Relaxed surfaces of U2Ni21B6 (Fm-3m)

Miller indices refer to the conventional cell with roughly a = 10.6 Å. A slab's termination, or an adsorbate's site, needn't be the most stable one. Unless it was free, the lattice is the bulk crystal's, which may come from another functional.

A (111) slab (12 B, 42 Ni and 4 U atoms), relaxed in RPBE with the first 29 atoms held:
58
Lattice="7.5935 0 0 -3.7967 6.5761 0 0 0 26.8502" pbc="T T F"
Ni 2.531 0.021 6.583
Ni 5.063 0.021 6.583
Ni 1.284 2.181 6.583
Ni 6.31 2.181 6.583
Ni 0 4.384 6.581
Ni 2.55 4.374 6.583
Ni 5.044 4.374 6.583
Ni 0 0 7.321
U 3.797 2.192 7.658
B 0 1.985 8.148
B -2.078 5.584 8.148
B 2.078 5.584 8.148
Ni -1.278 3.646 8.618
Ni 1.278 3.646 8.618
Ni 0 5.86 8.618
Ni 1.767 1.02 8.853
Ni 5.826 1.02 8.853
Ni 3.797 4.535 8.853
Ni 0 2.008 10.27
Ni -2.057 5.572 10.27
Ni 2.057 5.572 10.27
Ni 3.797 0.7 10.55
Ni 2.505 2.938 10.55
Ni 5.089 2.938 10.55
B 1.781 1.028 11.014
B 5.812 1.028 11.014
B 3.797 4.519 11.014
U 0 4.384 11.11
Ni 0 0 11.69
Ni -1.214 2.183 12.655
Ni 1.214 2.183 12.655
Ni 3.797 2.192 12.681
Ni -2.513 4.433 12.655
Ni 2.513 4.433 12.655
Ni -1.299 6.536 12.655
Ni 1.299 6.536 12.655
Ni 0 4.384 13.589
U 0 0 14.271
B -1.8 3.345 14.281
B 1.8 3.345 14.281
B 0 6.462 14.281
Ni 2.497 1.442 14.791
Ni 5.096 1.442 14.791
Ni 3.797 3.693 14.791
Ni 0 2.416 15.029
Ni -1.705 5.368 15.029
Ni 1.705 5.368 15.029
Ni -1.802 3.344 16.49
Ni 1.802 3.344 16.49
Ni 0 6.465 16.49
Ni 1.283 0.741 16.814
Ni 6.31 0.741 16.814
Ni 3.797 5.094 16.814
B 0 2.417 17.12
B -1.703 5.367 17.12
B 1.703 5.367 17.12
U 3.797 2.192 17.252
Ni 0 4.384 17.703

A (111) slab (12 B, 42 Ni and 4 U atoms), relaxed in RPBE with the first 29 atoms held:
58
Lattice="7.5935 0 0 -3.7967 6.5761 0 0 0 26.8502" pbc="T T F"
Ni 0 4.384 6.636
U 3.797 2.192 7.102
B 0 2.415 7.223
B -1.706 5.369 7.223
B 1.706 5.369 7.223
Ni 1.282 0.74 7.544
Ni 6.312 0.74 7.544
Ni 3.797 5.096 7.544
Ni -1.798 3.346 7.856
Ni 1.798 3.346 7.856
Ni 0 6.461 7.856
Ni 0 2.397 9.312
Ni -1.72 5.377 9.312
Ni 1.72 5.377 9.312
Ni 2.502 1.445 9.562
Ni 5.091 1.445 9.562
Ni 3.797 3.687 9.562
B -1.781 3.356 10.045
B 1.781 3.356 10.045
B 0 6.441 10.045
U 0 0 10.14
Ni 0 4.384 10.72
Ni -1.213 2.192 11.69
Ni 1.213 2.192 11.69
Ni 3.797 2.192 11.69
Ni -2.505 4.43 11.69
Ni 2.505 4.43 11.69
Ni -1.292 6.531 11.69
Ni 1.292 6.531 11.69
Ni 0 0 12.643
U 0 4.384 13.247
B 1.784 1.03 13.335
B 5.809 1.03 13.335
B 3.797 4.516 13.335
Ni 3.797 0.716 13.799
Ni 2.518 2.93 13.799
Ni 5.075 2.93 13.799
Ni 0 1.988 14.073
Ni -2.075 5.582 14.073
Ni 2.075 5.582 14.073
Ni 1.771 1.022 15.497
Ni 5.822 1.022 15.497
Ni 3.797 4.531 15.497
Ni -1.277 3.647 15.721
Ni 1.277 3.647 15.721
Ni 0 5.858 15.721
B 0 1.984 16.195
B -2.078 5.584 16.195
B 2.078 5.584 16.195
U 3.797 2.192 16.7
Ni 0 0 17.021
Ni 2.531 0.02 17.761
Ni 5.062 0.02 17.761
Ni 1.283 2.182 17.761
Ni 6.31 2.182 17.761
Ni 0 4.384 17.76
Ni 2.549 4.374 17.761
Ni 5.045 4.374 17.761

A (111) slab with H added as an adsorbate (12 B, 1 H, 42 Ni and 4 U atoms), relaxed in RPBE with the first 29 atoms held:
59
Lattice="7.5935 0 0 -3.7967 6.5761 0 0 0 26.8502" pbc="T T F"
Ni 0 4.384 6.636
U 3.797 2.192 7.102
B 0 2.415 7.223
B -1.706 5.369 7.223
B 1.706 5.369 7.223
Ni 1.282 0.74 7.544
Ni 6.312 0.74 7.544
Ni 3.797 5.096 7.544
Ni -1.798 3.346 7.856
Ni 1.798 3.346 7.856
Ni 0 6.461 7.856
Ni 0 2.397 9.312
Ni -1.72 5.377 9.312
Ni 1.72 5.377 9.312
Ni 2.502 1.445 9.562
Ni 5.091 1.445 9.562
Ni 3.797 3.687 9.562
B -1.781 3.356 10.045
B 1.781 3.356 10.045
B 0 6.441 10.045
U 0 0 10.14
Ni 0 4.384 10.72
Ni -1.213 2.192 11.69
Ni 1.213 2.192 11.69
Ni 3.797 2.192 11.69
Ni -2.505 4.43 11.69
Ni 2.505 4.43 11.69
Ni -1.292 6.531 11.69
Ni 1.292 6.531 11.69
Ni 3.796 6.575 12.644
U -0.003 4.382 13.247
B 1.782 1.029 13.334
B 5.811 1.03 13.336
B 3.797 4.517 13.336
Ni 3.799 0.717 13.799
Ni 2.52 2.932 13.799
Ni 5.074 2.929 13.799
Ni -0.003 1.987 14.07
Ni -2.077 5.58 14.07
Ni 2.075 5.582 14.075
Ni 1.762 1.017 15.485
Ni 5.826 1.026 15.506
Ni 3.802 4.532 15.506
Ni 1.275 3.646 15.721
Ni -1.262 3.655 15.706
Ni -0.002 5.858 15.721
B 0.006 1.984 16.194
B -2.075 5.589 16.194
B 2.075 5.582 16.189
U 3.78 2.182 16.685
Ni 0.003 0.002 17.021
Ni 2.549 0.041 17.757
Ni 5.066 0.009 17.752
Ni 1.31 2.187 17.757
Ni 6.303 2.173 17.775
Ni -0.008 4.379 17.797
Ni 2.541 4.382 17.752
Ni 5.033 4.372 17.775
H -1.322 3.621 18.684

A (111) slab with H added as an adsorbate (12 B, 1 H, 42 Ni and 4 U atoms), relaxed in RPBE with the first 29 atoms held:
59
Lattice="7.5935 0 0 -3.7967 6.5761 0 0 0 26.8502" pbc="T T F"
Ni 0 4.384 6.636
U 3.797 2.192 7.102
B 0 2.415 7.223
B -1.706 5.369 7.223
B 1.706 5.369 7.223
Ni 1.282 0.74 7.544
Ni 6.312 0.74 7.544
Ni 3.797 5.096 7.544
Ni -1.798 3.346 7.856
Ni 1.798 3.346 7.856
Ni 0 6.461 7.856
Ni 0 2.397 9.312
Ni -1.72 5.377 9.312
Ni 1.72 5.377 9.312
Ni 2.502 1.445 9.562
Ni 5.091 1.445 9.562
Ni 3.797 3.687 9.562
B -1.781 3.356 10.045
B 1.781 3.356 10.045
B 0 6.441 10.045
U 0 0 10.14
Ni 0 4.384 10.72
Ni -1.213 2.192 11.69
Ni 1.213 2.192 11.69
Ni 3.797 2.192 11.69
Ni -2.505 4.43 11.69
Ni 2.505 4.43 11.69
Ni -1.292 6.531 11.69
Ni 1.292 6.531 11.69
Ni 3.795 6.575 12.646
U -0.002 4.383 13.247
B 1.784 1.03 13.336
B 5.809 1.031 13.335
B 3.797 4.515 13.335
Ni 3.796 0.713 13.795
Ni 2.515 2.931 13.795
Ni 5.075 2.93 13.794
Ni 0.002 1.987 14.075
Ni -2.075 5.584 14.075
Ni 2.069 5.579 14.073
Ni 1.776 1.025 15.5
Ni 5.82 1.023 15.491
Ni 3.796 4.529 15.491
Ni -1.278 3.646 15.708
Ni 1.279 3.638 15.725
Ni -0.007 5.865 15.725
B 0.001 1.987 16.203
B -2.076 5.583 16.203
B 2.074 5.582 16.197
U 3.795 2.191 16.716
Ni 3.785 6.57 16.988
Ni -0.021 4.372 17.734
Ni 2.542 0.019 17.8
Ni 5.066 0.01 17.76
Ni 1.287 2.192 17.8
Ni 6.295 2.178 17.752
Ni 2.541 4.382 17.76
Ni 5.034 4.362 17.752
H 2.467 1.424 18.705

A (111) slab with H added as an adsorbate (12 B, 1 H, 42 Ni and 4 U atoms), relaxed in RPBE with the first 29 atoms held:
59
Lattice="7.5935 0 0 -3.7967 6.5761 0 0 0 26.8502" pbc="T T F"
Ni 0 4.384 6.636
U 3.797 2.192 7.102
B 0 2.415 7.223
B -1.706 5.369 7.223
B 1.706 5.369 7.223
Ni 1.282 0.74 7.544
Ni 6.312 0.74 7.544
Ni 3.797 5.096 7.544
Ni -1.798 3.346 7.856
Ni 1.798 3.346 7.856
Ni 0 6.461 7.856
Ni 0 2.397 9.312
Ni -1.72 5.377 9.312
Ni 1.72 5.377 9.312
Ni 2.502 1.445 9.562
Ni 5.091 1.445 9.562
Ni 3.797 3.687 9.562
B -1.781 3.356 10.045
B 1.781 3.356 10.045
B 0 6.441 10.045
U 0 0 10.14
Ni 0 4.384 10.72
Ni -1.213 2.192 11.69
Ni 1.213 2.192 11.69
Ni 3.797 2.192 11.69
Ni -2.505 4.43 11.69
Ni 2.505 4.43 11.69
Ni -1.292 6.531 11.69
Ni 1.292 6.531 11.69
Ni -3.795 6.575 12.65
U 0.001 4.384 13.239
B 1.781 1.029 13.338
B 5.803 1.034 13.331
B 3.796 4.52 13.338
Ni 3.791 0.716 13.802
Ni 2.52 2.929 13.798
Ni 5.072 2.935 13.802
Ni -0.005 1.994 14.07
Ni -2.065 5.576 14.075
Ni 2.067 5.583 14.07
Ni 1.741 1.009 15.504
Ni 5.826 1.02 15.487
Ni 3.794 4.564 15.504
Ni -1.29 3.641 15.734
Ni 1.274 3.648 15.712
Ni -0.002 5.872 15.734
B 0.002 2.006 16.192
B -2.084 5.587 16.211
B 2.06 5.571 16.192
U 3.796 2.192 16.664
Ni 7.577 0.01 17.095
Ni 2.543 0.012 17.772
Ni 5.074 0.001 17.783
Ni 1.322 2.182 17.752
Ni 6.333 2.181 17.783
Ni 2.568 4.341 17.752
Ni 0.009 4.379 17.751
Ni 5.058 4.368 17.772
H 6.481 0.642 18.449

A (111) slab with CH3 added as an adsorbate (12 B, 1 C, 3 H, 42 Ni and 4 U atoms), relaxed in RPBE with the first 29 atoms held:
62
Lattice="7.5935 0 0 -3.7967 6.5761 0 0 0 26.8502" pbc="T T F"
Ni 0 4.384 6.636
U 3.797 2.192 7.102
B 0 2.415 7.223
B -1.706 5.369 7.223
B 1.706 5.369 7.223
Ni 1.282 0.74 7.544
Ni 6.312 0.74 7.544
Ni 3.797 5.096 7.544
Ni -1.798 3.346 7.856
Ni 1.798 3.346 7.856
Ni 0 6.461 7.856
Ni 0 2.397 9.312
Ni -1.72 5.377 9.312
Ni 1.72 5.377 9.312
Ni 2.502 1.445 9.562
Ni 5.091 1.445 9.562
Ni 3.797 3.687 9.562
B -1.781 3.356 10.045
B 1.781 3.356 10.045
B 0 6.441 10.045
U 0 0 10.14
Ni 0 4.384 10.72
Ni -1.213 2.192 11.69
Ni 1.213 2.192 11.69
Ni 3.797 2.192 11.69
Ni -2.505 4.43 11.69
Ni 2.505 4.43 11.69
Ni -1.292 6.531 11.69
Ni 1.292 6.531 11.69
Ni 7.593 0 12.643
B 1.778 1.027 13.335
B 5.808 1.031 13.337
U -0.002 4.383 13.251
B 3.797 4.515 13.337
Ni 3.798 0.716 13.8
Ni 2.519 2.931 13.8
Ni 5.074 2.93 13.804
Ni -0.01 1.989 14.069
Ni -2.079 5.574 14.069
Ni 2.079 5.585 14.075
Ni 1.748 1.009 15.473
Ni 5.824 1.027 15.512
Ni 3.801 4.53 15.512
Ni -1.28 3.645 15.736
Ni 1.259 3.648 15.716
Ni -0.008 5.843 15.716
B -0.005 1.982 16.201
B -2.083 5.581 16.201
B 2.072 5.581 16.186
U 3.764 2.174 16.658
Ni 0.001 0.001 17.017
Ni 5.059 0.001 17.745
Ni 2.554 0.056 17.738
Ni 1.326 2.184 17.738
Ni 2.53 4.381 17.745
Ni 6.292 2.166 17.8
Ni -0.035 4.364 17.822
Ni 5.022 4.367 17.8
C -1.407 3.572 19.372
H -1.401 2.553 19.828
H -2.287 4.087 19.828
H -0.507 4.092 19.783

A (111) slab with CH3 added as an adsorbate (12 B, 1 C, 3 H, 42 Ni and 4 U atoms), relaxed in RPBE with the first 29 atoms held:
62
Lattice="7.5935 0 0 -3.7967 6.5761 0 0 0 26.8502" pbc="T T F"
Ni 0 4.384 6.636
U 3.797 2.192 7.102
B 0 2.415 7.223
B -1.706 5.369 7.223
B 1.706 5.369 7.223
Ni 1.282 0.74 7.544
Ni 6.312 0.74 7.544
Ni 3.797 5.096 7.544
Ni -1.798 3.346 7.856
Ni 1.798 3.346 7.856
Ni 0 6.461 7.856
Ni 0 2.397 9.312
Ni -1.72 5.377 9.312
Ni 1.72 5.377 9.312
Ni 2.502 1.445 9.562
Ni 5.091 1.445 9.562
Ni 3.797 3.687 9.562
B -1.781 3.356 10.045
B 1.781 3.356 10.045
B 0 6.441 10.045
U 0 0 10.14
Ni 0 4.384 10.72
Ni -1.213 2.192 11.69
Ni 1.213 2.192 11.69
Ni 3.797 2.192 11.69
Ni -2.505 4.43 11.69
Ni 2.505 4.43 11.69
Ni -1.292 6.531 11.69
Ni 1.292 6.531 11.69
Ni -3.793 6.574 12.651
U 0.006 4.381 13.242
B 1.783 1.032 13.334
B 5.804 1.032 13.332
B 3.796 4.516 13.334
Ni 3.796 0.713 13.798
Ni 2.517 2.932 13.798
Ni 5.08 2.934 13.797
Ni -0.01 1.989 14.075
Ni -2.06 5.574 14.075
Ni 2.069 5.588 14.076
Ni 1.765 1.027 15.485
Ni 5.814 1.027 15.503
Ni 3.792 4.533 15.485
Ni -1.288 3.626 15.748
Ni 1.266 3.652 15.708
Ni 0.016 5.883 15.749
B -0.007 1.99 16.203
B -2.079 5.586 16.187
B 2.067 5.591 16.208
U 3.787 2.197 16.699
Ni -3.789 6.573 16.979
Ni 2.52 0.012 17.749
Ni 1.297 2.18 17.743
Ni 2.562 4.346 17.745
Ni 0.012 4.369 17.744
Ni 5.076 0.005 17.845
Ni 6.244 2.178 17.821
Ni 5.048 4.4 17.754
C 5.518 1.303 19.518
H 5.201 0.247 19.755
H 4.757 1.949 19.975
H 6.474 1.42 20.054

A (111) slab with CH3 added as an adsorbate (12 B, 1 C, 3 H, 42 Ni and 4 U atoms), relaxed in RPBE with the first 29 atoms held:
62
Lattice="7.5935 0 0 -3.7967 6.5761 0 0 0 26.8502" pbc="T T F"
Ni 2.531 0.021 6.583
Ni 5.063 0.021 6.583
Ni 1.284 2.181 6.583
Ni 6.31 2.181 6.583
Ni 0 4.384 6.581
Ni 2.55 4.374 6.583
Ni 5.044 4.374 6.583
Ni 0 0 7.321
U 3.797 2.192 7.658
B 0 1.985 8.148
B -2.078 5.584 8.148
B 2.078 5.584 8.148
Ni -1.278 3.646 8.618
Ni 1.278 3.646 8.618
Ni 0 5.86 8.618
Ni 1.767 1.02 8.853
Ni 5.826 1.02 8.853
Ni 3.797 4.535 8.853
Ni 0 2.008 10.27
Ni -2.057 5.572 10.27
Ni 2.057 5.572 10.27
Ni 3.797 0.7 10.55
Ni 2.505 2.938 10.55
Ni 5.089 2.938 10.55
B 1.781 1.028 11.014
B 5.812 1.028 11.014
B 3.797 4.519 11.014
U 0 4.384 11.11
Ni 0 0 11.69
Ni -2.51 4.427 12.649
Ni 2.509 4.427 12.649
Ni -1.298 6.529 12.647
Ni 1.297 6.529 12.647
Ni -1.211 2.177 12.667
Ni 1.211 2.177 12.667
Ni 3.797 2.187 12.671
Ni 0 4.36 13.601
U 0 0.03 14.261
B -1.795 3.342 14.277
B 1.795 3.342 14.277
B 0 6.459 14.264
Ni 2.504 1.45 14.785
Ni 5.089 1.45 14.785
Ni 3.797 3.702 14.774
Ni -1.716 5.368 15.001
Ni 1.716 5.368 15
Ni 0 2.428 15.136
Ni -1.809 3.373 16.486
Ni 1.808 3.373 16.486
Ni 0 6.435 16.462
Ni 1.284 0.718 16.767
Ni 6.309 0.718 16.767
Ni 3.797 5.089 16.798
B -1.721 5.399 17.097
B 1.721 5.399 17.096
U 3.796 2.2 17.192
B 0 2.373 17.377
Ni 0 4.449 17.761
C 0.001 2.603 19.027
H 0.001 3.671 19.437
H -0.888 2.151 19.49
H 0.891 2.152 19.489
